Relaxed point defects in In2W3O12 (Pbcn)

Each is one defect in a periodic cell, named by the atoms that it adds and removes. Nearby atoms may have rearranged, and its site needn't be the most stable one. Unless it was free, the lattice is the bulk crystal's, which may come from another functional.

One O vacancy (In8O47W12), loosely relaxed in r2SCAN:
67
Lattice="0 9.7001 0 0 0 9.7956 13.4124 0 0" pbc="T T T"
O 9.866 6.59 0.083
O 10.247 1.743 0.195
In 5.099 7.199 0.3
In 1.647 2.503 0.41
O 13.097 1.733 0.768
O 8.625 4.054 0.837
O 7.068 6.488 0.75
O 11.555 8.972 0.978
W 8.657 5.805 1.128
W 11.526 1.033 1.203
O 7.489 1.219 1.194
O 12.588 6.114 1.252
O 5.49 8.837 1.627
O 1.263 4.149 1.731
O 4.345 6.061 1.939
O 2.441 1.508 2.188
W 6.708 0.175 2.403
W 0.035 5.187 2.492
O 9.042 6.095 2.842
O 11.284 1.34 2.938
O 7.958 8.854 3.163
O 12.27 4.149 3.333
O 5.877 1.152 3.623
O 0.835 6.301 3.621
W 4.725 5.806 3.661
W 2.134 1.211 3.896
O 4.725 4.058 3.955
O 6.323 6.491 3.994
O 2.177 9.2 4.286
O 0.683 2.024 4.472
In 8.291 7.216 4.51
In 11.83 2.508 4.62
O 3.527 6.608 4.713
O 9.788 3.02 4.912
In 4.719 2.226 5.11
O 10.21 7.962 5.073
In 1.652 7.332 5.297
O 6.926 3.005 5.568
O 8.456 5.486 5.723
O 13.054 8.002 5.651
O 11.575 0.768 5.794
W 8.502 3.716 5.947
O 7.414 8.388 6.054
W 11.48 8.715 6.065
O 12.542 3.633 6.239
O 5.383 0.725 6.547
O 1.231 5.651 6.563
O 4.274 3.433 6.878
O 2.341 8.411 7
W 6.633 9.403 7.284
W 0.01 4.654 7.39
O 8.927 3.416 7.655
O 11.143 8.459 7.791
O 7.883 0.704 8.07
O 12.218 5.708 8.15
W 4.744 3.819 8.549
O 5.845 8.385 8.503
O 0.822 3.657 8.612
O 4.815 5.591 8.728
W 1.958 8.723 8.71
O 6.321 3.111 8.933
O 1.967 0.78 9
O 0.36 8.054 9.073
In 8.288 2.353 9.379
In 11.792 7.318 9.476
O 3.563 3.158 9.704
O 3.14 7.926 9.763

One O vacancy (In8O47W12, charge -2), loosely relaxed in r2SCAN:
67
Lattice="0 9.7001 0 0 0 9.7956 13.4124 0 0" pbc="T T T"
O 3.589 3.161 0.128
O 9.912 6.363 0.095
In 5.185 7.183 0.318
In 1.615 2.584 0.438
O 13.136 1.632 0.75
O 11.321 9.027 0.799
O 7.833 0.862 0.886
O 8.573 3.889 0.902
O 7.108 6.372 0.884
W 11.476 1.076 1.069
O 1.02 4.519 1.173
W 8.69 5.638 1.181
O 12.43 6.534 1.619
O 5.468 8.887 1.587
O 4.304 6.195 1.976
W 6.951 0.023 2.191
W 0.043 5.325 2.42
O 1.836 2.148 2.556
O 11.085 1.423 2.765
O 9.129 5.886 2.885
O 8.068 8.538 2.932
O 12.397 4.137 3.188
O 6.469 1.182 3.392
O 1.102 6.113 3.624
W 4.581 6.086 3.747
W 1.331 1.363 4.081
O 6.315 6.342 4.092
O 4.15 4.478 4.248
O 1.259 9.276 4.152
In 12.085 2.365 4.524
In 8.281 7.114 4.459
O 3.571 7.275 4.666
In 4.755 2.128 5.015
O 10.11 2.926 5.035
O 10.112 8.1 4.974
In 1.569 7.432 5.259
O 1.779 2.181 5.529
O 7.241 3.12 5.518
O 12.863 7.588 5.617
O 8.847 5.525 5.694
O 11.79 0.587 5.874
O 7.377 8.319 5.94
W 8.809 3.753 5.955
O 12.63 3.871 6.103
W 11.437 8.558 6.055
O 1.401 5.765 6.653
O 5.446 0.569 6.829
O 2.024 8.696 6.94
O 4.282 3.366 7.093
W 6.821 9.309 7.319
W 0.193 4.645 7.361
O 9.063 3.549 7.716
O 8.151 0.702 7.84
O 11.041 8.206 7.762
O 1.002 3.398 8.336
O 12.508 5.567 8.428
W 4.796 3.734 8.717
O 6.288 8.246 8.654
W 1.942 8.748 8.718
O 4.986 5.51 8.832
O 6.352 2.918 9.034
O 0.362 8.104 9.217
O 2.115 0.714 9.302
In 8.366 2.302 9.25
O 3.242 7.772 9.425
In 11.789 7.26 9.515
O 10.406 1.937 9.744

One O vacancy (In8O47W12, charge -1, atomic moments summing to 0.8 μB), loosely relaxed in r2SCAN:
67
Lattice="0 9.7001 0 0 0 9.7956 13.4124 0 0" pbc="T T T"
O 10.265 1.673 0.054
O 9.82 6.699 0.135
O 3.165 8.022 0.076
In 5.099 7.192 0.317
In 1.654 2.533 0.44
O 13.061 1.86 0.803
O 8.759 4.058 0.799
O 7.028 6.37 0.766
O 11.661 9.001 0.981
W 8.66 5.795 1.144
W 11.512 1.067 1.163
O 7.555 1.285 1.232
O 12.486 6.103 1.273
O 5.596 8.846 1.59
O 1.26 4.253 1.699
O 4.335 6.069 1.964
O 2.504 1.709 2.2
W 6.818 0.16 2.401
W 0.027 5.249 2.5
O 11.094 1.423 2.851
O 9.006 6.035 2.873
O 8.087 8.799 3.086
O 12.33 4.209 3.416
O 0.824 6.423 3.573
O 6.031 1.065 3.693
W 4.743 5.779 3.68
W 2.049 1.166 3.855
O 4.886 4.037 3.928
O 6.294 6.575 4.016
O 0.379 1.738 4.193
O 2.248 9.178 4.405
In 8.285 7.215 4.524
In 11.818 2.477 4.578
O 3.496 6.453 4.765
O 9.845 3.143 4.882
In 4.549 2.112 5.01
O 10.249 7.84 5.098
In 1.672 7.351 5.308
O 7.042 2.979 5.594
O 13.085 8.09 5.706
O 11.395 0.74 5.754
O 8.4 5.54 5.797
W 8.559 3.76 5.968
O 7.414 8.483 5.993
W 11.46 8.7 6.08
O 12.546 3.507 6.306
O 1.124 5.632 6.484
O 5.347 0.747 6.613
O 4.388 3.48 6.793
O 2.384 8.319 7.091
W 6.61 9.407 7.284
W 13.377 4.633 7.392
O 9.011 3.414 7.667
O 11.134 8.476 7.819
O 7.839 0.692 8.119
O 12.146 5.688 8.13
W 4.764 3.835 8.487
O 5.858 8.306 8.462
O 0.837 3.726 8.644
O 4.718 5.603 8.737
W 1.948 8.698 8.771
O 6.365 3.204 8.934
O 1.818 0.76 9.012
O 0.394 7.918 9.117
In 8.303 2.367 9.359
In 11.78 7.316 9.482
O 3.561 3.074 9.553

One O vacancy (In8O47W12, charge +1, atomic moments summing to 0.7 μB), relaxed in r2SCAN:
67
Lattice="0 9.7001 0 0 0 9.7956 13.4124 0 0" pbc="T T T"
O 3.55 3.194 0.038
O 9.917 6.472 0.015
O 10.195 1.745 0.32
In 1.623 2.417 0.287
In 5.137 7.286 0.329
O 13.061 1.635 0.611
O 7.146 6.665 0.723
O 11.509 8.901 0.857
O 8.515 4.113 1.017
W 8.676 5.885 1.146
W 11.53 0.943 1.169
O 7.4 1.186 1.216
O 12.575 6.048 1.198
O 1.182 4.014 1.641
O 5.364 8.871 1.781
O 4.519 6.033 1.952
O 2.152 1.366 2.122
W 13.389 5.054 2.417
W 6.557 0.286 2.492
O 9.088 6.321 2.825
O 11.431 1.172 2.946
O 12.196 3.985 3.226
O 7.757 9.036 3.394
O 5.716 1.417 3.582
O 0.832 6.066 3.594
W 4.762 5.89 3.706
W 1.869 1.036 3.814
O 4.555 4.181 4.145
O 6.397 6.434 4.128
O 1.443 9.061 4.094
In 11.668 2.451 4.59
O 3.566 6.899 4.567
In 8.314 7.322 4.556
O 3.06 1.702 4.912
O 10.204 8.2 4.983
O 9.75 2.93 5.14
In 1.601 7.215 5.22
In 5.065 2.474 5.301
O 12.022 0.7 5.72
O 12.947 7.635 5.656
O 6.969 3.361 5.761
O 8.795 5.617 5.769
O 12.767 3.536 6.003
W 11.564 8.682 6.011
W 8.614 3.893 6.142
O 7.536 8.326 6.268
O 5.585 0.772 6.466
O 1.401 5.548 6.525
O 2.276 8.392 6.864
O 4.262 3.433 7.021
W 0.104 4.573 7.252
W 6.76 9.483 7.366
O 11.149 8.445 7.724
O 8.962 3.642 7.866
O 12.298 5.62 8.009
O 8.003 0.85 8.071
O 0.859 3.561 8.486
O 5.897 8.612 8.648
W 1.968 8.677 8.596
W 4.746 3.846 8.683
O 4.885 5.615 8.819
O 2.016 0.734 8.882
O 6.31 3.096 9.025
O 0.374 8.021 9.002
In 11.824 7.226 9.363
In 8.28 2.427 9.519
O 3.172 7.873 9.62

One O vacancy (In8O47W12, charge +2), loosely relaxed in r2SCAN:
67
Lattice="0 9.7001 0 0 0 9.7956 13.4124 0 0" pbc="T T T"
In 5.121 7.183 0.105
In 1.481 2.41 0.343
O 3.426 3.292 0.321
O 10.063 1.806 0.416
O 12.946 1.572 0.456
O 7.193 6.885 0.492
O 11.326 8.928 0.849
O 8.228 4.206 0.933
W 8.599 5.948 1.04
W 11.444 0.969 1.167
O 12.547 6.172 1.251
O 5.495 8.917 1.341
O 7.325 1.403 1.547
O 0.927 3.96 1.696
O 4.653 6.109 1.937
O 2.167 1.372 2.145
W 6.377 0.234 2.435
W 13.275 5.135 2.484
O 8.946 6.386 2.736
O 11.485 1.27 2.935
O 11.99 4.206 3.332
O 4.913 0.978 3.416
O 7.45 8.988 3.442
W 3.016 0.842 3.572
O 0.828 6.131 3.597
W 4.835 5.738 3.663
O 4.735 3.948 3.921
O 2.416 8.956 3.997
O 6.401 6.357 4.209
In 11.525 2.576 4.596
O 3.583 6.53 4.629
In 8.336 7.281 4.56
O 2.818 1.941 4.931
O 10.238 8.138 4.865
O 9.548 2.959 5.127
In 1.654 7.271 5.195
O 13.094 8.062 5.435
In 4.87 2.653 5.529
O 11.634 0.841 5.784
O 6.781 3.514 5.863
O 8.764 5.647 5.86
W 11.535 8.764 5.92
O 12.68 3.574 6.029
O 5.676 0.835 6.179
W 8.482 3.929 6.189
O 7.621 8.395 6.238
O 1.324 5.613 6.488
O 2.285 8.427 6.887
O 3.944 3.253 7.26
W 0.106 4.569 7.257
W 6.675 9.485 7.255
O 11.192 8.342 7.61
O 8.822 3.587 7.897
O 12.349 5.61 8.083
O 7.802 0.735 8.252
O 5.603 8.52 8.284
O 0.937 3.539 8.439
W 1.979 8.686 8.626
O 5.025 5.411 8.81
W 4.615 3.684 8.861
O 2.163 0.716 9.03
O 0.342 8.144 9.014
O 6.089 2.741 9.136
In 11.82 7.267 9.358
In 8.167 2.417 9.568
O 3.116 7.726 9.615
O 9.955 6.373 9.777

One O vacancy (In8O47W12, charge +1, atomic moments summing to 0.8 μB), loosely relaxed in HSE06:
67
Lattice="0 9.7001 0 0 0 9.7956 13.4124 0 0" pbc="T T T"
O 9.852 6.532 0.086
O 10.176 1.688 0.248
In 1.594 2.447 0.312
In 5.043 7.208 0.307
O 13.043 1.674 0.702
O 7.049 6.57 0.702
O 8.518 4.091 0.943
O 11.514 8.917 0.936
W 8.603 5.853 1.14
W 11.494 0.969 1.188
O 12.607 6.03 1.159
O 7.326 1.293 1.323
O 5.361 8.885 1.618
O 1.249 4.038 1.708
O 2.412 1.338 1.986
O 4.447 6.057 2.015
W 0.042 5.127 2.421
W 6.464 0.26 2.472
O 8.956 6.234 2.839
O 11.268 1.295 2.919
O 12.277 4.131 3.298
O 7.635 8.965 3.345
O 0.864 6.238 3.534
O 5.472 1.234 3.619
W 2.05 1.049 3.674
W 4.734 5.749 3.735
O 4.573 3.988 4.042
O 2.138 9.062 4.11
O 0.608 1.851 4.24
O 6.352 6.307 4.166
In 11.897 2.461 4.569
In 8.269 7.277 4.558
O 3.559 6.628 4.719
O 10.183 8.077 4.962
O 10.002 3.204 5.074
In 1.605 7.275 5.23
In 5.303 2.479 5.288
O 7.206 3.199 5.58
O 13.018 7.975 5.55
O 11.604 0.767 5.794
O 8.696 5.656 5.891
W 11.471 8.712 6.002
W 8.752 3.9 6.106
O 12.689 3.527 6.197
O 7.469 8.38 6.188
O 5.49 0.779 6.508
O 1.242 5.626 6.507
O 4.315 3.418 6.884
O 2.277 8.383 6.92
W 0.036 4.63 7.344
W 6.662 9.428 7.357
O 11.116 8.378 7.706
O 9.021 3.502 7.809
O 12.197 5.662 8.051
O 7.866 0.741 8.174
O 5.794 8.442 8.533
O 0.866 3.703 8.6
W 4.739 3.806 8.582
W 1.915 8.691 8.631
O 4.784 5.564 8.784
O 1.932 0.747 8.896
O 6.328 3.137 8.941
O 0.319 8.044 9.003
In 11.772 7.26 9.412
In 8.267 2.384 9.503
O 3.567 3.098 9.696
O 3.096 7.883 9.679

One O vacancy (In8O47W12), loosely relaxed in HSE06:
67
Lattice="0 9.7001 0 0 0 9.7956 13.4124 0 0" pbc="T T T"
O 9.862 6.589 0.085
O 10.25 1.741 0.198
In 5.099 7.201 0.3
In 1.648 2.501 0.407
O 7.068 6.484 0.745
O 13.098 1.724 0.756
O 8.627 4.063 0.83
O 11.551 8.977 0.972
W 8.652 5.808 1.123
W 11.53 1.033 1.196
O 7.489 1.227 1.201
O 12.579 6.12 1.263
O 5.506 8.844 1.618
O 1.243 4.153 1.719
O 4.358 6.073 1.952
O 2.44 1.518 2.196
W 6.708 0.184 2.403
W 0.031 5.191 2.49
O 9.028 6.108 2.832
O 11.295 1.353 2.925
O 7.94 8.862 3.175
O 12.28 4.155 3.341
O 5.87 1.156 3.614
O 0.836 6.301 3.612
W 4.727 5.807 3.669
W 2.144 1.211 3.9
O 4.723 4.065 3.965
O 6.319 6.486 4.008
O 2.182 9.204 4.29
O 0.695 2.016 4.474
In 8.289 7.217 4.515
In 11.833 2.507 4.619
O 3.528 6.603 4.714
O 9.792 3.022 4.919
In 4.72 2.229 5.111
O 10.212 7.964 5.073
In 1.652 7.332 5.293
O 6.942 3.011 5.565
O 13.055 8.009 5.644
O 8.462 5.482 5.719
O 11.574 0.76 5.779
W 8.509 3.718 5.947
O 7.413 8.385 6.063
W 11.484 8.712 6.057
O 12.54 3.624 6.246
O 5.39 0.718 6.537
O 1.211 5.641 6.546
O 4.283 3.425 6.887
O 2.323 8.395 7.013
W 6.63 9.4 7.284
W 0.008 4.645 7.389
O 8.921 3.41 7.651
O 11.153 8.446 7.778
O 7.864 0.702 8.079
O 12.233 5.701 8.161
O 5.842 8.38 8.496
O 0.827 3.65 8.602
W 4.745 3.819 8.552
O 4.812 5.585 8.738
W 1.952 8.72 8.718
O 6.318 3.119 8.94
O 1.967 0.773 9.003
O 0.359 8.059 9.084
In 8.289 2.355 9.382
In 11.79 7.316 9.477
O 3.563 3.164 9.701
O 3.137 7.926 9.76

One O vacancy (In8O47W12, charge -1, atomic moments summing to 0.9 μB), loosely relaxed in HSE06:
67
Lattice="0 9.7001 0 0 0 9.7956 13.4124 0 0" pbc="T T T"
O 10.266 1.67 0.062
O 9.816 6.698 0.14
O 3.164 8.027 0.054
In 5.097 7.205 0.316
In 1.657 2.524 0.434
O 13.064 1.844 0.779
O 8.742 4.068 0.805
O 7.027 6.384 0.755
O 11.659 9.003 0.98
W 8.649 5.803 1.139
W 11.518 1.065 1.156
O 7.548 1.295 1.244
O 12.472 6.115 1.291
O 5.596 8.862 1.583
O 1.236 4.258 1.674
O 4.349 6.096 1.98
O 2.471 1.691 2.181
W 6.8 0.177 2.407
W 0.023 5.249 2.497
O 11.121 1.43 2.839
O 8.986 6.054 2.86
O 8.057 8.823 3.11
O 12.344 4.21 3.424
O 0.83 6.414 3.565
O 5.985 1.078 3.676
W 4.745 5.781 3.689
W 2.064 1.146 3.846
O 4.866 4.04 3.926
O 6.289 6.566 4.043
O 0.399 1.729 4.206
O 2.231 9.155 4.384
In 8.285 7.219 4.532
In 11.852 2.463 4.579
O 3.499 6.451 4.769
O 9.88 3.142 4.901
In 4.516 2.126 5.018
O 10.255 7.835 5.102
In 1.671 7.351 5.296
O 7.078 2.988 5.586
O 11.415 0.725 5.747
O 13.083 8.082 5.691
O 8.427 5.534 5.784
W 8.588 3.76 5.97
O 7.425 8.479 6.015
W 11.468 8.691 6.074
O 12.557 3.509 6.308
O 1.118 5.631 6.478
O 5.342 0.733 6.589
O 4.391 3.474 6.811
O 2.354 8.316 7.091
W 6.601 9.41 7.283
W 13.388 4.629 7.393
O 9.006 3.41 7.673
O 11.155 8.455 7.808
O 7.81 0.699 8.132
O 12.171 5.676 8.151
W 4.767 3.835 8.498
O 5.846 8.313 8.456
O 0.86 3.718 8.626
O 4.728 5.597 8.753
W 1.938 8.699 8.767
O 6.36 3.206 8.948
O 1.82 0.757 8.993
O 0.391 7.93 9.137
In 8.302 2.371 9.368
In 11.778 7.313 9.489
O 3.566 3.074 9.558

One O vacancy (In8O47W12, charge -2), relaxed in HSE06:
67
Lattice="0 9.7001 0 0 0 9.7956 13.4124 0 0" pbc="T T T"
O 10.249 1.616 0.046
O 9.862 6.728 0.247
In 1.607 2.484 0.293
In 5.168 7.328 0.404
O 12.974 1.924 0.733
O 8.84 4.083 0.877
O 7.062 6.352 0.936
O 11.715 8.991 0.934
W 11.498 1.043 1.146
O 7.613 1.32 1.238
W 8.709 5.808 1.248
O 12.596 6.068 1.201
O 1.242 4.096 1.709
O 5.589 8.961 1.674
O 2.239 1.243 1.843
O 4.261 6.323 2.022
W 6.919 0.186 2.425
W 13.403 5.105 2.448
O 11.02 1.374 2.821
O 9.074 6.013 2.971
O 8.179 8.754 3.014
O 12.185 4.087 3.228
W 1.49 0.707 3.361
O 4.963 4.14 3.7
W 4.756 5.864 3.676
O 0.724 6.163 3.656
O 6.266 1.063 3.77
O 2.029 8.847 4.007
O 6.295 6.659 4.083
O 0.245 1.686 4.165
In 11.719 2.447 4.535
In 8.284 7.266 4.551
O 3.483 6.326 4.848
O 9.817 3.166 4.943
In 4.386 2.09 5.058
O 10.277 7.88 5.089
In 1.651 7.24 5.254
O 13.08 8.081 5.689
O 11.416 0.75 5.79
O 7.092 3.164 5.798
O 8.518 5.654 5.873
O 7.481 8.561 6.003
W 8.632 3.878 6.088
W 11.476 8.708 6.086
O 12.513 3.586 6.176
O 1.093 5.649 6.551
O 2.346 8.355 6.935
O 5.338 0.572 6.972
O 4.367 3.702 7.007
W 13.301 4.638 7.354
W 6.771 9.395 7.415
O 9.122 3.55 7.779
O 11.153 8.442 7.815
O 7.985 0.817 8.088
O 12.073 5.674 8.111
O 0.725 3.682 8.58
W 1.962 8.75 8.615
O 1.709 0.805 8.747
W 4.773 3.95 8.672
O 6.304 8.23 8.677
O 4.747 5.713 8.93
O 6.384 3.281 9.052
O 0.471 7.893 9.052
In 8.313 2.446 9.392
In 11.822 7.309 9.476
O 3.525 3.17 9.691
O 3.292 8.223 9.651

One O vacancy (In8O47W12, charge +2), loosely relaxed in HSE06:
67
Lattice="0 9.7001 0 0 0 9.7956 13.4124 0 0" pbc="T T T"
In 5.126 7.198 0.1
O 10.02 1.58 0.225
O 3.459 3.073 0.316
In 1.431 2.409 0.351
O 7.076 6.471 0.481
O 12.878 1.69 0.612
O 8.653 4.125 0.975
W 8.65 5.897 1.049
O 11.464 8.905 0.953
O 5.891 8.968 1.026
W 11.377 0.955 1.179
O 12.514 6.116 1.294
O 7.351 1.59 1.61
O 1.065 4.043 1.65
O 4.591 6.279 2.033
O 2.105 1.284 2.141
W 6.487 0.25 2.32
W 13.35 5.12 2.482
O 8.924 6.405 2.733
O 11.188 1.335 2.91
O 4.897 0.746 3.217
O 12.17 4.092 3.343
O 7.572 9.014 3.316
W 3.032 0.748 3.514
O 0.859 6.143 3.593
W 4.846 5.794 3.714
O 4.81 3.996 3.912
O 2.385 8.914 4.032
O 6.395 6.452 4.236
In 8.36 7.327 4.547
In 11.482 2.557 4.594
O 2.922 1.914 4.822
O 3.605 6.489 4.756
O 10.301 8.058 4.919
O 9.538 3.036 5.104
In 1.667 7.223 5.248
In 4.866 2.687 5.524
O 13.132 8.049 5.468
O 11.673 0.807 5.717
O 6.789 3.473 5.895
O 8.677 5.685 5.876
W 11.578 8.745 5.941
O 12.537 3.545 6.115
O 7.694 8.592 6.122
O 5.544 0.821 6.174
W 8.47 3.959 6.188
O 1.2 5.56 6.478
O 2.299 8.33 6.971
W 6.618 9.489 7.192
O 3.983 3.233 7.274
W 0.002 4.545 7.295
O 11.281 8.388 7.649
O 8.866 3.597 7.872
O 12.275 5.599 8.135
O 5.657 8.334 8.118
O 7.583 0.797 8.28
O 0.856 3.535 8.467
W 1.967 8.701 8.675
O 1.935 0.759 8.921
W 4.557 3.72 8.888
O 4.573 5.487 8.882
O 0.406 8.013 9.115
O 6.183 3.114 9.193
In 11.836 7.268 9.413
In 8.188 2.454 9.55
O 9.889 6.559 9.772
O 3.205 8.02 9.756
